Relaxed structures from a DFT study of gaseous HfBr2; name: hafnium dibromide

They can include metastable forms and fragments. An ion may have rearranged or come apart. Learned potentials proposed many of the starting structures.

The neutral form of HfBr2 (2 Br and 1 Hf atoms, singlet), relaxed in ωB97X-D3(BJ):
3
pbc="F F F"
Hf 0.001 0.003 -0.002
Br 2.304 -0.211 0.848
Br -2.305 0.208 -0.846

The cation of HfBr2 (2 Br and 1 Hf atoms, charge +1, doublet), relaxed in ωB97X-D3(BJ):
3
pbc="F F F"
Hf -0.173 0.651 0.582
Br 1.919 -0.465 0.411
Br -1.746 -0.185 -0.993

The anion of HfBr2 (2 Br and 1 Hf atoms, charge -1, doublet), relaxed in ωB97X-D3(BJ):
3
pbc="F F F"
Hf 0 0 0
Br 2.377 -0.193 0.905
Br -2.377 0.193 -0.905
